Relaxed point defects in W3Te4Se2 (C2/c)

Each is one defect in a periodic cell, named by the atoms that it adds and removes. Nearby atoms may have rearranged, and its site needn't be the most stable one. Unless it was free, the lattice is the bulk crystal's, which may come from another functional.

Te in place of one W atom (Se12Te25W17, charge +1, atomic moments summing to 0.8 μB), relaxed in r2SCAN+rVV10:
54
Lattice="10.3627 0 -0.0269 5.1814 8.9812 -0.0135 -0.0628 0 14.0459" pbc="T T T"
Te 8.477 5.233 1.547
Te 13.847 8.077 1.541
Te 10.435 1.84 1.622
Te 3.475 2.05 1.635
Te 5.178 5.06 1.654
Te 10.373 7.995 1.716
Se 6.841 8.019 1.799
Se 6.929 2.052 1.906
Se 12.197 5.085 1.923
W 1.848 0.87 3.504
W 8.587 0.974 3.522
W 5.208 1.089 3.493
W 3.525 4.025 3.501
W 6.885 4.045 3.499
W 5.181 7.111 3.494
W 12.266 7.072 3.457
W 8.458 7.158 3.499
Te 9.82 3.758 3.583
Se 3.477 2.039 5.07
Se 13.845 8.034 5.13
Se 8.402 5.28 5.212
Te 10.4 7.993 5.236
Te 5.18 5.064 5.336
Te 12.187 5.068 5.31
Te 10.464 1.781 5.448
Te 6.914 2.067 5.385
Te 6.852 8.028 5.464
Te 8.578 0.949 8.621
Te 3.398 3.947 8.623
Te 8.592 6.941 8.625
Te 5.118 0.95 8.75
Te 10.301 3.951 8.735
Te 5.114 6.941 8.76
Se 1.679 0.957 8.913
Se 6.86 3.95 8.895
Se 12.04 6.939 8.882
W 10.308 1.863 10.495
W 3.322 2.002 10.518
W 6.924 1.992 10.495
W 5.128 4.848 10.509
W 8.502 4.991 10.507
W 12.11 4.984 10.484
W 10.317 7.846 10.502
W 6.929 7.978 10.495
W 13.674 7.987 10.495
Se 8.586 0.964 12.108
Se 3.408 3.954 12.124
Se 8.589 6.948 12.108
Te 5.142 0.956 12.269
Te 10.323 3.951 12.257
Te 5.138 6.944 12.259
Te 1.684 0.942 12.393
Te 6.864 3.932 12.386
Te 12.047 6.921 12.384

Te in place of one W atom (Se12Te25W17, charge +3, atomic moments summing to 0.8 μB), loosely relaxed in r2SCAN+rVV10:
54
Lattice="10.3627 0 -0.0269 5.1814 8.9812 -0.0135 -0.0628 0 14.0459" pbc="T T T"
Te 8.577 5.074 1.484
Te 10.254 7.981 1.518
Te 3.506 1.845 1.603
Te 13.793 8.068 1.582
Te 10.419 2.101 1.721
Te 5.264 5.08 1.691
Se 6.903 7.97 1.761
Se 6.91 2.027 1.905
Se 11.895 5.207 1.87
W 11.983 7.218 3.449
W 1.763 0.796 3.475
W 5.285 0.876 3.478
W 8.615 1.043 3.479
W 7.084 4.03 3.48
W 10.152 4.215 3.474
W 8.552 7.006 3.485
W 5.249 7.196 3.459
Te 3.289 3.964 3.554
Se 13.797 8.043 5.023
Se 3.519 1.778 5.103
Te 10.446 2.092 5.216
Se 8.572 5.084 5.186
Te 6.917 2.033 5.347
Te 5.301 5.113 5.29
Te 11.885 5.234 5.379
Te 10.279 7.992 5.421
Te 6.875 8.002 5.467
Te 8.603 0.947 8.637
Te 3.41 3.94 8.646
Te 10.306 3.943 8.749
Te 8.589 6.929 8.661
Te 5.128 0.951 8.76
Te 5.123 6.93 8.761
Se 1.684 0.951 8.937
Se 6.865 3.943 8.921
Se 12.049 6.937 8.915
W 10.324 1.869 10.521
W 3.336 1.986 10.539
W 6.93 1.975 10.512
W 5.134 4.86 10.53
W 8.516 4.968 10.531
W 12.106 4.969 10.503
W 10.325 7.862 10.522
W 6.914 7.967 10.522
W 13.703 7.969 10.514
Se 8.604 0.952 12.119
Se 3.417 3.945 12.135
Se 8.598 6.938 12.111
Te 5.152 0.959 12.288
Te 10.335 3.942 12.286
Te 5.148 6.931 12.3
Te 1.695 0.934 12.421
Te 6.862 3.922 12.4
Te 12.058 6.916 12.389

Te in place of one W atom (Se12Te25W17, charge -1, atomic moments summing to 0.8 μB), relaxed in r2SCAN+rVV10:
54
Lattice="10.3627 0 -0.0269 5.1814 8.9812 -0.0135 -0.0628 0 14.0459" pbc="T T T"
Se 11.741 5.256 1.531
Te 3.467 1.963 1.61
Te 8.599 5.087 1.56
Te 13.821 8.015 1.627
Te 5.291 5.066 1.706
Se 6.915 7.983 1.741
Te 10.314 8.058 1.739
Te 10.441 2.088 1.779
Se 6.944 2.028 1.883
W 1.824 0.803 3.489
W 8.603 1.018 3.492
W 5.216 1.129 3.486
W 7.085 3.995 3.486
Te 2.908 4.336 3.501
W 10.329 4.278 3.477
W 12.082 6.938 3.46
W 8.483 7.01 3.486
W 5.302 7.199 3.478
Se 13.824 7.988 5.027
Se 3.467 1.926 5.094
Se 8.609 5.083 5.138
Te 10.473 2.088 5.177
Te 5.287 5.067 5.244
Te 10.328 8.068 5.209
Te 6.946 2.036 5.368
Te 6.903 8.005 5.476
Te 11.791 5.259 5.666
Te 8.604 0.941 8.628
Te 3.414 3.936 8.647
Te 8.601 6.929 8.641
Te 5.128 0.949 8.766
Te 10.302 3.928 8.773
Te 5.131 6.925 8.766
Se 1.694 0.947 8.93
Se 6.868 3.942 8.917
Se 12.054 6.944 8.915
W 10.326 1.841 10.524
W 3.332 1.99 10.547
W 6.941 1.98 10.512
W 5.139 4.844 10.535
W 8.505 4.984 10.535
W 12.117 4.978 10.506
W 10.32 7.85 10.523
W 6.935 7.971 10.517
W 13.703 7.983 10.515
Se 8.599 0.953 12.137
Se 3.415 3.948 12.149
Se 8.598 6.945 12.132
Te 5.155 0.956 12.296
Te 10.328 3.937 12.275
Te 5.152 6.935 12.296
Te 1.694 0.928 12.433
Te 6.867 3.92 12.417
Te 12.057 6.931 12.391

W in place of one Se atom (Se11Te24W19, charge +2), relaxed in r2SCAN+rVV10:
54
Lattice="10.3627 0 -0.0269 5.1814 8.9812 -0.0135 -0.0628 0 14.0459" pbc="T T T"
Te 3.457 2.107 1.529
Te 8.624 5.092 1.62
Te 13.811 8.083 1.654
Te 10.36 2.112 1.84
Te 10.328 8.057 1.849
Te 5.194 5.06 1.854
Se 12.055 5.081 1.931
Se 6.92 8.031 1.947
Se 6.921 2.086 1.959
W 8.543 1.024 3.579
W 1.95 1.072 3.57
W 5.078 1.285 3.592
W 3.337 3.915 3.585
W 7.069 4.013 3.562
W 10.327 4.255 3.552
W 8.52 6.972 3.575
W 12.212 7.006 3.551
W 5.18 7.213 3.573
Se 8.626 5.075 5.228
Se 13.814 8.068 5.188
W 3.437 2.102 5.254
Te 10.42 2.115 5.273
Te 5.196 5.044 5.281
Te 10.344 8.085 5.282
Te 6.894 2.089 5.475
Te 12.079 5.068 5.458
Te 6.93 8.093 5.469
Te 8.58 0.91 8.599
Te 3.392 3.865 8.606
Te 8.573 6.894 8.603
Te 5.092 0.913 8.744
Te 10.282 3.902 8.723
Te 5.11 6.898 8.732
Se 1.671 0.916 8.902
Se 6.853 3.907 8.872
Se 12.029 6.9 8.861
W 10.3 1.82 10.481
W 3.305 1.949 10.522
W 6.914 1.951 10.472
W 5.121 4.804 10.481
W 8.486 4.949 10.489
W 12.093 4.938 10.455
W 10.298 7.8 10.477
W 6.913 7.936 10.478
W 13.669 7.941 10.469
Se 8.574 0.918 12.086
Se 3.396 3.918 12.097
Se 8.576 6.906 12.09
Te 10.309 3.91 12.237
Te 5.125 6.894 12.245
Te 5.137 0.906 12.253
Te 1.657 0.891 12.394
Te 6.844 3.89 12.37
Te 12.031 6.881 12.354

W in place of one Se atom (Se11Te24W19, charge +1, atomic moments summing to 0.8 μB), relaxed in r2SCAN+rVV10:
54
Lattice="10.3627 0 -0.0269 5.1814 8.9812 -0.0135 -0.0628 0 14.0459" pbc="T T T"
Te 3.458 2.107 1.535
Te 8.619 5.095 1.598
Te 13.804 8.081 1.652
Te 10.32 8.071 1.842
Te 10.369 2.111 1.85
Te 5.19 5.056 1.852
Se 12.049 5.093 1.923
Se 6.905 8.017 1.945
Se 6.932 2.088 1.954
W 12.198 7.019 3.546
W 8.548 1.023 3.568
W 1.971 1.063 3.57
W 5.095 1.279 3.58
W 3.323 3.931 3.566
W 7.078 4.018 3.558
W 10.293 4.274 3.552
W 8.514 6.942 3.571
W 5.172 7.198 3.564
Te 10.436 2.126 5.25
Se 13.812 8.066 5.183
W 3.449 2.115 5.258
Te 5.192 5.031 5.274
Se 8.615 5.073 5.253
Te 10.328 8.087 5.274
Te 12.074 5.069 5.445
Te 6.903 2.084 5.463
Te 6.935 8.092 5.452
Te 8.583 0.908 8.604
Te 3.393 3.868 8.611
Te 8.575 6.895 8.609
Te 5.094 0.911 8.749
Te 10.284 3.9 8.726
Te 5.111 6.898 8.734
Se 1.672 0.915 8.908
Se 6.854 3.907 8.877
Se 12.031 6.901 8.867
W 10.302 1.82 10.488
W 3.307 1.949 10.527
W 6.915 1.949 10.476
W 5.122 4.806 10.486
W 8.489 4.948 10.494
W 12.094 4.938 10.46
W 10.301 7.801 10.484
W 6.913 7.935 10.486
W 13.673 7.94 10.477
Se 8.575 0.918 12.092
Se 3.397 3.919 12.103
Se 8.578 6.905 12.095
Te 10.311 3.91 12.243
Te 5.138 0.907 12.259
Te 5.126 6.893 12.254
Te 1.659 0.891 12.402
Te 6.844 3.889 12.374
Te 12.033 6.88 12.362

W in place of one Te atom (Se12Te23W19, charge +2), relaxed in r2SCAN+rVV10:
54
Lattice="10.3627 0 -0.0269 5.1814 8.9812 -0.0135 -0.0628 0 14.0459" pbc="T T T"
Te 8.586 5.026 1.482
Te 13.783 8.019 1.474
Te 10.233 8.058 1.64
W 3.353 1.954 1.719
Te 10.402 2.048 1.669
Te 5.111 4.905 1.661
Se 6.883 1.995 1.801
Se 12.017 4.997 1.769
Se 6.869 7.975 1.812
W 1.904 0.979 3.434
W 8.554 0.956 3.408
W 5.029 1.223 3.377
W 3.265 3.805 3.382
W 7.014 3.942 3.4
W 10.291 4.167 3.412
W 8.49 6.91 3.429
W 12.147 6.961 3.362
W 5.115 7.077 3.399
Se 13.771 7.991 4.989
Te 10.354 2.039 5.145
Te 5.13 4.95 5.114
Se 8.583 4.998 5.069
Te 10.316 8.014 5.115
Se 3.411 2.014 5.209
Te 6.903 2.013 5.294
Te 12.028 5.044 5.283
Te 6.847 7.938 5.32
Te 8.624 0.987 8.677
Te 3.429 3.993 8.674
Te 8.608 6.978 8.675
Te 5.155 0.985 8.804
Te 10.323 3.973 8.802
Te 5.151 6.977 8.82
Se 12.065 6.981 8.946
Se 1.703 0.987 8.97
Se 6.883 3.981 8.951
W 12.137 5.016 10.539
W 10.347 1.887 10.572
W 3.349 2.044 10.557
W 6.96 2.023 10.553
W 5.151 4.881 10.571
W 8.518 5.031 10.565
W 10.329 7.884 10.561
W 6.964 8.02 10.57
W 13.707 8.026 10.557
Se 8.616 0.995 12.175
Se 3.43 3.981 12.18
Se 8.616 6.98 12.175
Te 5.156 1.012 12.318
Te 10.345 3.988 12.303
Te 5.168 6.975 12.324
Te 6.883 3.96 12.436
Te 12.061 6.956 12.426
Te 1.751 0.999 12.478

W in place of one Te atom (Se12Te23W19, charge -2), relaxed in r2SCAN+rVV10:
54
Lattice="10.3627 0 -0.0269 5.1814 8.9812 -0.0135 -0.0628 0 14.0459" pbc="T T T"
Te 8.465 5.113 1.501
Te 3.501 2.063 1.649
Te 13.759 8.064 1.711
Te 10.397 2.059 1.759
Te 5.07 5.002 1.794
Se 6.83 7.91 1.797
Te 10.336 8.031 1.793
Se 6.972 2.02 2.025
Se 12.022 4.983 1.961
W 1.885 0.825 3.419
W 10.083 4.227 3.446
W 6.946 4.073 3.529
W 12.092 6.934 3.542
W 8.483 6.98 3.502
W 5.163 7.081 3.537
W 5.181 1.137 3.567
W 8.744 1.056 3.634
W 3.346 3.947 3.635
W 10.947 2.409 4.726
Se 13.806 8.019 5.144
Se 3.404 1.982 5.217
Se 8.52 5.087 5.19
Te 5.141 5.028 5.334
Te 10.32 8.014 5.283
Te 7.01 2.085 5.424
Te 6.832 8.05 5.416
Te 11.953 4.926 5.508
Te 8.618 0.941 8.606
Te 3.389 3.938 8.629
Te 8.591 6.933 8.632
Te 5.119 0.936 8.788
Te 10.298 3.924 8.77
Te 5.122 6.931 8.784
Se 1.676 0.945 8.893
Se 6.86 3.932 8.89
Se 12.054 6.927 8.86
W 10.347 1.804 10.525
W 3.275 1.993 10.538
W 6.964 1.984 10.496
W 5.135 4.814 10.517
W 8.472 4.99 10.526
W 12.127 5.007 10.498
W 10.351 7.797 10.511
W 6.945 7.996 10.515
W 13.656 7.982 10.505
Se 8.597 0.952 12.136
Se 3.407 3.949 12.14
Se 8.6 6.943 12.125
Te 5.147 0.943 12.252
Te 10.321 3.935 12.252
Te 5.137 6.924 12.262
Te 6.853 3.902 12.408
Te 12.06 6.914 12.423
Te 1.691 0.919 12.454

W in place of one Te atom (Se12Te23W19, charge +1, atomic moments summing to 0.8 μB), loosely relaxed in r2SCAN+rVV10:
54
Lattice="10.3627 0 -0.0269 5.1814 8.9812 -0.0135 -0.0628 0 14.0459" pbc="T T T"
Te 8.587 5.03 1.474
Te 13.784 8.025 1.481
W 3.353 1.956 1.717
Te 10.433 2.059 1.689
Te 5.105 4.892 1.666
Te 10.218 8.068 1.651
Se 6.884 1.996 1.806
Se 12.027 5.015 1.775
Se 6.872 7.968 1.824
W 1.928 0.96 3.445
W 8.562 0.961 3.411
W 5.033 1.224 3.39
W 3.249 3.825 3.401
W 7.025 3.947 3.401
W 10.278 4.188 3.406
W 8.483 6.891 3.432
W 12.14 6.986 3.368
W 5.111 7.067 3.409
Se 13.768 7.997 4.993
Te 10.363 2.045 5.136
Te 5.128 4.944 5.115
Se 8.587 4.994 5.091
Te 10.309 8.023 5.121
Se 3.409 2.013 5.212
Te 6.917 2.016 5.29
Te 12.027 5.062 5.293
Te 6.833 7.91 5.324
Te 8.623 0.985 8.67
Te 3.427 3.99 8.668
Te 8.608 6.975 8.671
Te 5.155 0.981 8.796
Te 10.323 3.971 8.795
Te 5.149 6.973 8.812
Se 6.883 3.979 8.947
Se 12.065 6.979 8.94
Se 1.702 0.984 8.962
W 6.96 2.019 10.547
W 12.134 5.014 10.533
W 10.346 1.887 10.565
W 3.349 2.04 10.551
W 5.149 4.88 10.565
W 8.519 5.028 10.562
W 10.331 7.883 10.555
W 6.96 8.017 10.562
W 13.708 8.024 10.552
Se 8.616 0.994 12.17
Se 3.428 3.979 12.174
Se 8.615 6.98 12.168
Te 5.156 1.009 12.312
Te 10.346 3.986 12.302
Te 5.167 6.973 12.32
Te 6.88 3.957 12.432
Te 12.062 6.955 12.422
Te 1.747 0.995 12.47

W in place of one Te atom (Se12Te23W19, charge -1, atomic moments summing to 2.5 μB), loosely relaxed in r2SCAN+rVV10:
54
Lattice="10.3627 0 -0.0269 5.1814 8.9812 -0.0135 -0.0628 0 14.0459" pbc="T T T"
Te 3.536 2.119 1.546
Te 8.528 5.112 1.526
Te 13.784 8.108 1.67
Te 10.405 2.065 1.84
Se 12.076 5.027 1.83
Se 6.848 7.953 1.754
Te 5.123 5.045 1.916
Te 10.349 8.048 1.91
Se 6.965 2.039 1.952
W 2.033 0.857 3.363
W 10.26 4.324 3.424
W 7.077 3.992 3.537
W 12.256 6.875 3.539
W 8.385 6.959 3.513
W 5.183 7.262 3.548
W 8.611 1.042 3.64
W 5.162 1.306 3.558
W 3.228 3.913 3.584
W 10.781 2.219 4.731
Se 3.384 2.029 5.225
Te 5.148 5.051 5.206
Se 8.601 5.081 5.186
Te 10.347 8.039 5.165
Se 13.814 8.055 5.194
Te 6.845 8.137 5.45
Te 6.97 2.096 5.483
Te 11.968 4.929 5.478
Te 8.59 0.917 8.635
Te 3.39 3.909 8.649
Te 8.574 6.906 8.639
Te 5.108 0.912 8.767
Te 10.28 3.898 8.76
Te 5.11 6.907 8.769
Se 1.664 0.925 8.936
Se 6.848 3.917 8.914
Se 12.03 6.909 8.9
W 10.304 1.822 10.533
W 3.309 1.962 10.545
W 6.916 1.955 10.511
W 5.118 4.821 10.528
W 8.485 4.957 10.534
W 12.089 4.953 10.503
W 10.305 7.81 10.519
W 6.913 7.947 10.522
W 13.67 7.951 10.516
Se 8.572 0.927 12.134
Se 3.393 3.925 12.138
Se 8.578 6.917 12.131
Te 5.133 0.918 12.289
Te 10.307 3.917 12.286
Te 5.125 6.906 12.295
Te 1.673 0.905 12.437
Te 6.838 3.894 12.412
Te 12.032 6.893 12.406
